Relaxed point defects in ScMo3B8 (Fmmm)

Each is one defect in a periodic cell, named by the atoms that it adds and removes. Nearby atoms may have rearranged, and its site needn't be the most stable one. Unless it was free, the lattice is the bulk crystal's, which may come from another functional.

One interstitial H atom (B40HMo15Sc5, net moment 0.2 μB), relaxed in r2SCAN with the lattice free:
61
Lattice="6.1095 -5.2904 -3.337 -12.2223 -0.0044 6.6748 -9.1496 10.5827 -3.313" pbc="T T T"
B -3.06 3.524 -5.023
B -4.572 4.407 -5.024
B -4.566 6.188 -5
B -6.095 7.064 -4.979
Mo -4.601 2.735 -3.367
Mo 0.014 -0.088 -3.335
Sc -6.095 5.304 -3.332
Mo -7.654 7.95 -3.284
B 0.018 -1.764 -1.67
B -1.517 -0.872 -1.675
B -1.518 0.897 -1.673
B -6.098 3.525 -1.669
B -3.048 3.527 -1.666
B -10.669 4.401 -1.671
B -7.62 4.392 -1.657
B -4.575 4.402 -1.666
B -10.67 6.186 -1.719
B -7.625 6.174 -1.665
B -9.153 7.059 -1.673
B -4.584 0.894 -1.637
B -6.135 1.796 -1.589
B -3.025 1.785 -1.643
B -9.134 3.517 -1.642
Mo -1.492 -2.621 -0.104
Mo -3.051 -0.098 -0.01
Sc -6.106 0.01 0.003
Mo -10.649 2.665 -0.008
Mo -4.524 2.686 0.015
Mo -12.248 5.134 0.005
Sc -9.134 5.298 -0.003
Mo -13.681 7.963 -0.002
Mo -7.671 2.67 0.092
H -10.776 6.224 0.316
B -3.044 -3.517 1.622
B -3.058 -1.767 1.649
B -6.113 -1.773 1.655
B -7.635 -0.899 1.658
B -4.58 -0.888 1.659
B -10.686 0.889 1.667
B -7.635 0.875 1.661
B -4.574 0.891 1.664
B -12.208 1.761 1.671
B -9.171 1.762 1.67
B -6.095 1.763 1.667
B -12.214 3.513 1.687
B -9.169 3.528 1.672
B -13.745 4.404 1.683
B -10.691 4.376 1.7
B -13.739 6.187 1.688
B -15.261 7.064 1.677
Sc -6.106 -5.271 3.327
Mo -7.682 -2.625 3.327
Mo -6.101 -0.114 3.315
Sc -9.166 0.008 3.327
Mo -13.697 2.669 3.307
Mo -15.272 5.186 3.333
Mo -10.732 2.67 3.354
B -9.156 -1.773 4.992
B -10.689 -0.898 4.997
B -10.684 0.885 5
B -12.216 1.769 5.003
